Relaxed surfaces of Nb2O2F5Br (P-1)

Miller indices refer to the conventional cell with roughly a = 5.6 Å, b = 5.6 Å, c = 10.7 Å, alpha = 90.0°, beta = 90.0°, gamma = 90.0°. A slab's termination, or an adsorbate's site, needn't be the most stable one. Unless it was free, the lattice is the bulk crystal's, which may come from another functional.

A (001) slab (2 Br, 10 F, 4 Nb and 4 O atoms), relaxed in r2SCAN+rVV10:
20
Lattice="5.5677 0 0 0.0003 5.6119 0 0 0 23.6978" pbc="T T F"
Br 3.327 0.121 7.375
F 1.157 2.928 8.025
Nb 3.799 0.121 9.789
O 5.047 1.524 9.755
Nb 0.73 2.927 9.835
O 5.049 4.333 9.754
F 2.262 1.526 9.897
F 2.264 4.328 9.898
F 3.513 0.122 11.642
F 1.022 2.927 11.686
F 0.735 0.12 12.012
F 3.812 2.926 12.055
F 5.062 1.522 13.801
F 5.061 4.332 13.799
Nb 1.027 0.121 13.863
O 2.278 1.523 13.943
Nb 3.526 2.927 13.909
O 2.276 4.327 13.944
F 0.6 0.12 15.673
Br 3.998 2.926 16.323
